Relaxed structures from a DFT study of MoNI3 adsorbed on Mo/N-terminated β-Mo2N(001)

They can include metastable forms and reference structures, such as a clean host or a free molecule. Learned potentials proposed many of the starting structures, and made any amorphous part.

A slab (I3Mo73N37), relaxed in rev-vdW-DF2 with the first 72 atoms held:
113
Lattice="12.0037 0 0 -3.0009 9.0027 0 0 0 25" pbc="T T F"
Mo 1.511 1.5 6
Mo 7.512 1.5 6
Mo -1.49 4.501 6
Mo 4.511 4.501 6
Mo 1.51 7.502 6
Mo 7.512 7.502 6
N 0.01 0 6.094
N 6.012 0 6.094
N 3.011 3.001 6.094
N 9.013 3.001 6.094
N 0.01 6.002 6.094
N 6.012 6.002 6.094
Mo 4.511 1.5 6.189
Mo 10.513 1.5 6.189
Mo 1.511 4.501 6.189
Mo 7.512 4.501 6.189
Mo -1.49 7.502 6.189
Mo 4.511 7.502 6.189
Mo 3.011 0 7.997
Mo 9.013 0 7.997
Mo 0.01 3.001 7.997
Mo 6.012 3.001 7.997
Mo 3.011 6.002 7.997
Mo 9.013 6.002 7.997
N 1.511 1.5 8.091
N 7.512 1.5 8.091
N -1.49 4.501 8.091
N 4.511 4.501 8.091
N 1.51 7.502 8.091
N 7.512 7.502 8.091
Mo 0.01 0 8.185
Mo 6.012 0 8.185
Mo 3.011 3.001 8.185
Mo 9.013 3.001 8.185
Mo 0.01 6.002 8.185
Mo 6.012 6.002 8.185
Mo 4.511 1.5 9.993
Mo 10.513 1.5 9.993
Mo 1.511 4.501 9.993
Mo 7.512 4.501 9.993
Mo -1.49 7.502 9.993
Mo 4.511 7.502 9.993
N 3.011 0 10.088
N 9.013 0 10.088
N 0.01 3.001 10.088
N 6.012 3.001 10.088
N 3.011 6.002 10.088
N 9.013 6.002 10.088
Mo 1.511 1.5 10.182
Mo 7.512 1.5 10.182
Mo -1.49 4.501 10.182
Mo 4.511 4.501 10.182
Mo 1.51 7.502 10.182
Mo 7.512 7.502 10.182
Mo 0.01 0 11.99
Mo 6.012 0 11.99
Mo 3.011 3.001 11.99
Mo 9.013 3.001 11.99
Mo 0.01 6.002 11.99
Mo 6.012 6.002 11.99
N 4.511 1.5 12.084
N 10.513 1.5 12.084
N 1.511 4.501 12.084
N 7.512 4.501 12.084
N -1.49 7.502 12.084
N 4.511 7.502 12.084
Mo 3.011 0 12.178
Mo 9.013 0 12.178
Mo 0.01 3.001 12.178
Mo 6.012 3.001 12.178
Mo 3.011 6.002 12.178
Mo 9.013 6.002 12.178
N -0.009 6.019 14.035
N 3.015 8.997 14.037
N 0.004 0.001 14.061
Mo 1.511 1.507 14.132
N 3.006 3.008 14.052
N 9.014 2.999 14.059
Mo 4.521 4.485 14.136
N 6.028 5.99 14.053
Mo 1.507 7.525 14.089
Mo 4.506 1.485 14.241
Mo 7.491 1.485 14.156
Mo -1.484 4.516 14.165
Mo 1.511 4.517 14.227
Mo 7.513 7.507 14.173
Mo 10.493 1.482 14.27
Mo 7.55 4.528 14.254
Mo -1.512 7.472 14.256
Mo 4.531 7.496 14.269
Mo 0.028 3.038 15.997
Mo 9.015 3 16.049
Mo 2.958 5.968 15.962
Mo 6.025 6.016 16.05
Mo 9.002 6.012 15.977
Mo 6.032 8.998 15.983
Mo 3.046 0.044 16.076
Mo 3.022 2.995 16.079
Mo 5.97 2.964 16.093
Mo 0.036 5.9 16.062
Mo 8.999 8.981 16.06
Mo 5.976 0.096 16.156
N 1.456 1.517 16.206
N 4.513 4.543 16.218
N 1.49 7.49 16.163
N 7.58 1.493 16.272
N 10.455 4.508 16.324
N 7.515 7.496 16.372
N 5.895 0.071 18.226
Mo 4.693 1.3 18.188
I 1.548 4.504 18.223
I 6.161 3.51 18.903
I -0.542 8.882 18.893

A slab (I3Mo73N37), relaxed in rev-vdW-DF2 with the first 72 atoms held:
113
Lattice="12.0037 0 0 -3.0009 9.0027 0 0 0 25" pbc="T T F"
Mo 1.511 1.5 6
Mo 7.512 1.5 6
Mo -1.49 4.501 6
Mo 4.511 4.501 6
Mo 1.51 7.502 6
Mo 7.512 7.502 6
N 0.01 0 6.094
N 6.012 0 6.094
N 3.011 3.001 6.094
N 9.013 3.001 6.094
N 0.01 6.002 6.094
N 6.012 6.002 6.094
Mo 4.511 1.5 6.189
Mo 10.513 1.5 6.189
Mo 1.511 4.501 6.189
Mo 7.512 4.501 6.189
Mo -1.49 7.502 6.189
Mo 4.511 7.502 6.189
Mo 3.011 0 7.997
Mo 9.013 0 7.997
Mo 0.01 3.001 7.997
Mo 6.012 3.001 7.997
Mo 3.011 6.002 7.997
Mo 9.013 6.002 7.997
N 1.511 1.5 8.091
N 7.512 1.5 8.091
N -1.49 4.501 8.091
N 4.511 4.501 8.091
N 1.51 7.502 8.091
N 7.512 7.502 8.091
Mo 0.01 0 8.185
Mo 6.012 0 8.185
Mo 3.011 3.001 8.185
Mo 9.013 3.001 8.185
Mo 0.01 6.002 8.185
Mo 6.012 6.002 8.185
Mo 4.511 1.5 9.993
Mo 10.513 1.5 9.993
Mo 1.511 4.501 9.993
Mo 7.512 4.501 9.993
Mo -1.49 7.502 9.993
Mo 4.511 7.502 9.993
N 3.011 0 10.088
N 9.013 0 10.088
N 0.01 3.001 10.088
N 6.012 3.001 10.088
N 3.011 6.002 10.088
N 9.013 6.002 10.088
Mo 1.511 1.5 10.182
Mo 7.512 1.5 10.182
Mo -1.49 4.501 10.182
Mo 4.511 4.501 10.182
Mo 1.51 7.502 10.182
Mo 7.512 7.502 10.182
Mo 0.01 0 11.99
Mo 6.012 0 11.99
Mo 3.011 3.001 11.99
Mo 9.013 3.001 11.99
Mo 0.01 6.002 11.99
Mo 6.012 6.002 11.99
N 4.511 1.5 12.084
N 10.513 1.5 12.084
N 1.511 4.501 12.084
N 7.512 4.501 12.084
N -1.49 7.502 12.084
N 4.511 7.502 12.084
Mo 3.011 0 12.178
Mo 9.013 0 12.178
Mo 0.01 3.001 12.178
Mo 6.012 3.001 12.178
Mo 3.011 6.002 12.178
Mo 9.013 6.002 12.178
Mo 1.52 1.466 13.946
N 9.012 3.003 14.048
Mo 10.489 4.526 14.007
N 9.002 8.997 14.043
N 2.989 2.978 14.103
N 0.003 6.004 14.05
N 6.001 5.998 14.069
N 3.012 8.991 14.067
Mo 10.435 1.426 14.204
Mo 7.558 1.478 14.175
Mo 1.534 4.537 14.232
Mo 4.484 4.478 14.179
Mo 1.482 7.476 14.197
Mo 7.504 7.535 14.188
Mo 4.584 7.568 14.238
Mo 4.492 1.496 14.262
Mo 7.523 4.499 14.267
Mo -1.485 7.513 14.278
Mo 5.981 0.001 16.049
Mo 3.022 0.087 15.992
N 1.497 1.466 15.992
Mo 6.071 3 15.97
Mo 9.039 6.012 15.979
Mo 6.014 9.001 16.005
Mo 9.001 2.911 16.069
Mo 0.059 3.047 16.093
N 10.442 4.514 16.081
Mo 0.047 6.016 16.115
Mo 3.009 5.979 16.063
Mo 6.056 5.986 16.056
Mo 8.912 8.993 16.062
Mo 3.006 3.166 16.156
N 7.482 1.448 16.347
N 4.674 4.495 16.307
N 1.516 7.532 16.339
N 7.485 7.478 16.353
N 2.325 4.887 17.508
Mo 1.031 3.799 18.169
I 10.648 1.604 18.293
I 2.972 1.71 18.689
I -0.611 5.88 18.92

A slab (I3Mo73N37), relaxed in rev-vdW-DF2 with the first 72 atoms held:
113
Lattice="12.0037 0 0 -3.0009 9.0027 0 0 0 25" pbc="T T F"
Mo 1.511 1.5 6
Mo 7.512 1.5 6
Mo -1.49 4.501 6
Mo 4.511 4.501 6
Mo 1.51 7.502 6
Mo 7.512 7.502 6
N 0.01 0 6.094
N 6.012 0 6.094
N 3.011 3.001 6.094
N 9.013 3.001 6.094
N 0.01 6.002 6.094
N 6.012 6.002 6.094
Mo 4.511 1.5 6.189
Mo 10.513 1.5 6.189
Mo 1.511 4.501 6.189
Mo 7.512 4.501 6.189
Mo -1.49 7.502 6.189
Mo 4.511 7.502 6.189
Mo 3.011 0 7.997
Mo 9.013 0 7.997
Mo 0.01 3.001 7.997
Mo 6.012 3.001 7.997
Mo 3.011 6.002 7.997
Mo 9.013 6.002 7.997
N 1.511 1.5 8.091
N 7.512 1.5 8.091
N -1.49 4.501 8.091
N 4.511 4.501 8.091
N 1.51 7.502 8.091
N 7.512 7.502 8.091
Mo 0.01 0 8.185
Mo 6.012 0 8.185
Mo 3.011 3.001 8.185
Mo 9.013 3.001 8.185
Mo 0.01 6.002 8.185
Mo 6.012 6.002 8.185
Mo 4.511 1.5 9.993
Mo 10.513 1.5 9.993
Mo 1.511 4.501 9.993
Mo 7.512 4.501 9.993
Mo -1.49 7.502 9.993
Mo 4.511 7.502 9.993
N 3.011 0 10.088
N 9.013 0 10.088
N 0.01 3.001 10.088
N 6.012 3.001 10.088
N 3.011 6.002 10.088
N 9.013 6.002 10.088
Mo 1.511 1.5 10.182
Mo 7.512 1.5 10.182
Mo -1.49 4.501 10.182
Mo 4.511 4.501 10.182
Mo 1.51 7.502 10.182
Mo 7.512 7.502 10.182
Mo 0.01 0 11.99
Mo 6.012 0 11.99
Mo 3.011 3.001 11.99
Mo 9.013 3.001 11.99
Mo 0.01 6.002 11.99
Mo 6.012 6.002 11.99
N 4.511 1.5 12.084
N 10.513 1.5 12.084
N 1.511 4.501 12.084
N 7.512 4.501 12.084
N -1.49 7.502 12.084
N 4.511 7.502 12.084
Mo 3.011 0 12.178
Mo 9.013 0 12.178
Mo 0.01 3.001 12.178
Mo 6.012 3.001 12.178
Mo 3.011 6.002 12.178
Mo 9.013 6.002 12.178
Mo 1.5 1.535 13.947
N 3.022 3.006 14.043
Mo 1.535 7.478 14.007
N 3.011 9.001 14.048
N 0.032 0.022 14.102
N 9.012 3.013 14.067
N 0.017 6 14.05
N 6.023 6.005 14.069
Mo 7.467 1.523 14.175
Mo 4.59 1.575 14.203
Mo 7.44 4.436 14.238
Mo -1.461 4.527 14.197
Mo 4.52 4.469 14.188
Mo -1.514 7.467 14.232
Mo 7.54 7.526 14.179
Mo 10.533 1.505 14.262
Mo 1.504 4.49 14.278
Mo 4.501 7.504 14.267
Mo 8.953 0.001 15.97
N 1.525 1.536 15.993
Mo -0.001 2.914 15.993
Mo 6.008 3.001 16.006
Mo 9.043 3 16.049
Mo 2.983 5.992 15.979
Mo 6.025 0.09 16.069
Mo 3.112 3.011 16.062
Mo -0.026 5.988 16.114
Mo 5.968 6.019 16.056
Mo 9.015 6.024 16.062
N 1.582 7.49 16.08
Mo -0.039 8.957 16.095
Mo 9.018 8.839 16.156
N 7.543 1.554 16.347
N 10.508 4.471 16.339
N 7.351 7.51 16.307
N 4.539 4.527 16.353
N -2.304 7.115 17.508
Mo -1.01 8.202 18.171
I 4.383 1.401 18.291
I 0.053 1.288 18.693
I 0.636 6.125 18.92

A slab (I3Mo73N37), relaxed in rev-vdW-DF2 with the first 72 atoms held:
113
Lattice="12.0037 0 0 -3.0009 9.0027 0 0 0 25" pbc="T T F"
Mo 1.511 1.5 6
Mo 7.512 1.5 6
Mo -1.49 4.501 6
Mo 4.511 4.501 6
Mo 1.51 7.502 6
Mo 7.512 7.502 6
N 0.01 0 6.094
N 6.012 0 6.094
N 3.011 3.001 6.094
N 9.013 3.001 6.094
N 0.01 6.002 6.094
N 6.012 6.002 6.094
Mo 4.511 1.5 6.188
Mo 10.513 1.5 6.188
Mo 1.511 4.501 6.188
Mo 7.512 4.501 6.188
Mo -1.49 7.502 6.188
Mo 4.511 7.502 6.188
Mo 3.011 0 7.997
Mo 9.013 0 7.997
Mo 0.01 3.001 7.997
Mo 6.012 3.001 7.997
Mo 3.011 6.002 7.997
Mo 9.013 6.002 7.997
N 1.511 1.5 8.091
N 7.512 1.5 8.091
N -1.49 4.501 8.091
N 4.511 4.501 8.091
N 1.51 7.502 8.091
N 7.512 7.502 8.091
Mo 0.01 0 8.185
Mo 6.012 0 8.185
Mo 3.011 3.001 8.185
Mo 9.013 3.001 8.185
Mo 0.01 6.002 8.185
Mo 6.012 6.002 8.185
Mo 4.511 1.5 9.993
Mo 10.513 1.5 9.993
Mo 1.511 4.501 9.993
Mo 7.512 4.501 9.993
Mo -1.49 7.502 9.993
Mo 4.511 7.502 9.993
N 3.011 0 10.088
N 9.013 0 10.088
N 0.01 3.001 10.088
N 6.012 3.001 10.088
N 3.011 6.002 10.088
N 9.013 6.002 10.088
Mo 1.511 1.5 10.182
Mo 7.512 1.5 10.182
Mo -1.49 4.501 10.182
Mo 4.511 4.501 10.182
Mo 1.51 7.502 10.182
Mo 7.512 7.502 10.182
Mo 0.01 0 11.99
Mo 6.012 0 11.99
Mo 3.011 3.001 11.99
Mo 9.013 3.001 11.99
Mo 0.01 6.002 11.99
Mo 6.012 6.002 11.99
N 4.511 1.5 12.084
N 10.513 1.5 12.084
N 1.511 4.501 12.084
N 7.512 4.501 12.084
N -1.49 7.502 12.084
N 4.511 7.502 12.084
Mo 3.011 0 12.178
Mo 9.013 0 12.178
Mo 0.01 3.001 12.178
Mo 6.012 3.001 12.178
Mo 3.011 6.002 12.178
Mo 9.013 6.002 12.178
Mo 4.508 4.468 13.836
N 9.012 2.989 14.026
N -0.003 6.019 14.043
N 3.002 9.001 14.05
Mo 7.579 1.443 14.103
N 2.981 3 14.076
Mo -1.491 4.5 14.07
N 5.983 5.98 14.116
N 9.002 8.989 14.065
Mo 1.516 1.461 14.153
Mo 1.47 4.474 14.229
Mo 1.481 7.522 14.166
Mo 7.516 7.489 14.165
Mo 4.44 1.472 14.259
Mo 10.459 1.479 14.27
Mo 7.524 4.556 14.257
Mo -1.459 7.513 14.29
Mo 4.516 7.527 14.282
N 4.44 4.431 15.821
Mo 6.022 3.018 15.927
Mo 9.016 0.019 15.994
Mo 11.972 0.003 16.049
Mo 3.042 0.059 16.044
Mo 0.035 3.048 15.985
Mo 8.988 5.958 16.005
Mo 5.94 0.097 16.08
Mo 2.84 3.017 16.118
Mo 8.894 3.06 16.068
N -1.487 4.509 16.129
Mo 0.142 5.956 16.084
Mo 3.178 6.076 16.142
Mo 6.03 6.14 16.177
N 1.44 1.44 16.328
N 7.541 1.461 16.269
N 1.532 7.526 16.299
N 7.525 7.531 16.351
N 4.579 6.121 17.609
Mo 4.686 4.143 17.762
I 0.873 4.337 18.394
I 4.631 1.255 18.487
I 8.245 4.525 18.456

A slab (I3Mo73N37), relaxed in rev-vdW-DF2 with the first 72 atoms held:
113
Lattice="12.0037 0 0 -3.0009 9.0027 0 0 0 25" pbc="T T F"
Mo 1.511 1.5 6
Mo 7.512 1.5 6
Mo -1.49 4.501 6
Mo 4.511 4.501 6
Mo 1.51 7.502 6
Mo 7.512 7.502 6
N 0.01 0 6.094
N 6.012 0 6.094
N 3.011 3.001 6.094
N 9.013 3.001 6.094
N 0.01 6.002 6.094
N 6.012 6.002 6.094
Mo 4.511 1.5 6.188
Mo 10.513 1.5 6.188
Mo 1.511 4.501 6.188
Mo 7.512 4.501 6.188
Mo -1.49 7.502 6.188
Mo 4.511 7.502 6.188
Mo 3.011 0 7.997
Mo 9.013 0 7.997
Mo 0.01 3.001 7.997
Mo 6.012 3.001 7.997
Mo 3.011 6.002 7.997
Mo 9.013 6.002 7.997
N 1.511 1.5 8.091
N 7.512 1.5 8.091
N -1.49 4.501 8.091
N 4.511 4.501 8.091
N 1.51 7.502 8.091
N 7.512 7.502 8.091
Mo 0.01 0 8.185
Mo 6.012 0 8.185
Mo 3.011 3.001 8.185
Mo 9.013 3.001 8.185
Mo 0.01 6.002 8.185
Mo 6.012 6.002 8.185
Mo 4.511 1.5 9.993
Mo 10.513 1.5 9.993
Mo 1.511 4.501 9.993
Mo 7.512 4.501 9.993
Mo -1.49 7.502 9.993
Mo 4.511 7.502 9.993
N 3.011 0 10.088
N 9.013 0 10.088
N 0.01 3.001 10.088
N 6.012 3.001 10.088
N 3.011 6.002 10.088
N 9.013 6.002 10.088
Mo 1.511 1.5 10.182
Mo 7.512 1.5 10.182
Mo -1.49 4.501 10.182
Mo 4.511 4.501 10.182
Mo 1.51 7.502 10.182
Mo 7.512 7.502 10.182
Mo 0.01 0 11.99
Mo 6.012 0 11.99
Mo 3.011 3.001 11.99
Mo 9.013 3.001 11.99
Mo 0.01 6.002 11.99
Mo 6.012 6.002 11.99
N 4.511 1.5 12.084
N 10.513 1.5 12.084
N 1.511 4.501 12.084
N 7.512 4.501 12.084
N -1.49 7.502 12.084
N 4.511 7.502 12.084
Mo 3.011 0 12.178
Mo 9.013 0 12.178
Mo 0.01 3.001 12.178
Mo 6.012 3.001 12.178
Mo 3.011 6.002 12.178
Mo 9.013 6.002 12.178
Mo 1.476 1.506 13.848
N 9.005 2.987 14.034
Mo 10.442 4.555 14.004
N 3.006 2.968 14.1
N 0.005 5.974 14.072
N 6.007 5.99 14.058
Mo 7.488 7.505 14.144
N -2.983 8.978 14.094
N 3.015 8.962 14.075
Mo 10.52 1.446 14.239
Mo 7.55 1.487 14.178
Mo 4.479 4.525 14.161
Mo 1.525 7.435 14.203
Mo -1.516 7.452 14.242
Mo 4.534 1.488 14.262
Mo 1.56 4.521 14.264
Mo 7.525 4.469 14.258
Mo 4.513 7.492 14.276
N 1.455 1.414 15.835
Mo 0.002 3.032 15.912
Mo 9.069 0.022 16.029
Mo 6.06 2.998 15.962
Mo 6.026 5.933 16.044
Mo 9.038 6.002 15.975
Mo 3.099 0.158 16.076
Mo 9.075 2.876 16.069
N -1.497 4.514 16.11
Mo 3.001 5.968 16.058
Mo 0.085 6.054 16.122
Mo 3.031 9 16.061
Mo 3.167 3.001 16.153
Mo 9.022 8.837 16.158
N 7.489 1.493 16.331
N 4.56 4.484 16.339
N 7.43 7.428 16.298
N 1.578 7.54 16.353
N 3.165 1.569 17.589
Mo 1.21 1.806 17.752
I -1.873 7.176 18.339
I 10.259 1.613 18.427
I 1.5 4.844 18.446
